Relaxed crystal structures

TiO2 (P-31m), relaxed in r2SCAN+rVV10:
{"group": "P-31m", "cell": {"a": 4.934, "c": 4.317}, "sites": [["Ti", "2c", "1/3", "2/3", 0], ["Ti", "1b", 0, 0, 0.5], ["O", "6k", 0.3324, 0, 0.2421]]}

TiGe2O6 (P-31m), relaxed in r2SCAN+rVV10:
{"group": "P-31m", "cell": {"a": 4.796, "c": 4.299}, "sites": [["Ti", "1a", 0, 0, 0], ["Ge", "2d", "1/3", "2/3", 0.5], ["O", "6k", 0.3409, 0, 0.2616]]}

Al2WO6 (P-31m), relaxed in r2SCAN+rVV10:
{"group": "P-31m", "cell": {"a": 4.747, "c": 4.265}, "sites": [["Al", "2c", "1/3", "2/3", 0], ["W", "1b", 0, 0, 0.5], ["O", "6k", 0.3314, 0, 0.2407]]}

BaPb2F6 (P-31m), relaxed in r2SCAN:
{"group": "P-31m", "cell": {"a": 6.553, "c": 5.114}, "sites": [["Pb", "2c", "1/3", "2/3", 0], ["Ba", "1b", 0, 0, 0.5], ["F", "6k", 0.3389, 0, 0.2302]]}

ZrTi2O6 (P-31m), relaxed in r2SCAN+rVV10:
{"group": "P-31m", "cell": {"a": 5.013, "c": 4.548}, "sites": [["Ti", "2c", "1/3", "2/3", 0], ["Zr", "1b", 0, 0, 0.5], ["O", "6k", 0.3453, 0, 0.2319]]}

Ti2PoO6 (P-31m), relaxed in r2SCAN:
{"group": "P-31m", "cell": {"a": 5.111, "c": 4.728}, "sites": [["Ti", "2c", "1/3", "2/3", 0], ["Po", "1b", 0, 0, 0.5], ["O", "6k", 0.3596, 0, 0.2246]]}

Ti2PoO6 (P-31m), relaxed in r2SCAN+rVV10:
{"group": "P-31m", "cell": {"a": 5.103, "c": 4.706}, "sites": [["Ti", "2c", "1/3", "2/3", 0], ["Po", "1b", 0, 0, 0.5], ["O", "6k", 0.36, 0, 0.2257]]}

Hf2PoO6 (P-31m), relaxed in r2SCAN:
{"group": "P-31m", "cell": {"a": 5.441, "c": 4.696}, "sites": [["Hf", "2c", "1/3", "2/3", 0], ["Po", "1b", 0, 0, 0.5], ["O", "6k", 0.348, 0, 0.2326]]}

CeTi2O6 (P-31m), relaxed in r2SCAN:
{"group": "P-31m", "cell": {"a": 5.091, "c": 4.858}, "sites": [["Ti", "2c", "1/3", "2/3", 0], ["Ce", "1b", 0, 0, 0.5], ["O", "6k", 0.3594, 0, 0.2201]]}

Ge2TeO6 (P-31m), relaxed in r2SCAN:
{"group": "P-31m", "cell": {"a": 4.95, "c": 4.641}, "sites": [["Ge", "2c", "1/3", "2/3", 0], ["Te", "1b", 0, 0, 0.5], ["O", "6k", 0.3628, 0, 0.2224]]}

Li2TeCl6 (P42/mnm), relaxed in r2SCAN+rVV10:
{"group": "P4_2/mnm", "cell": {"a": 6.028, "c": 11.311}, "sites": [["Te", "2a", 0, 0, 0], ["Li", "4e", 0, 0, 0.3323], ["Cl", "4f", 0.3009, 0.3009, 0], ["Cl", "8j", 0.3008, 0.3008, 0.3314]]}

Li2TeCl6 (Pnnm), relaxed in r2SCAN+rVV10:
{"group": "Pnnm", "cell": {"a": 5.836, "b": 6.166, "c": 11.242}, "sites": [["Te", "2a", 0, 0, 0], ["Li", "4e", 0, 0, 0.3334], ["Cl", "4g", 0.2624, 0.335, 0], ["Cl", "8h", 0.2648, 0.3351, 0.3314]]}
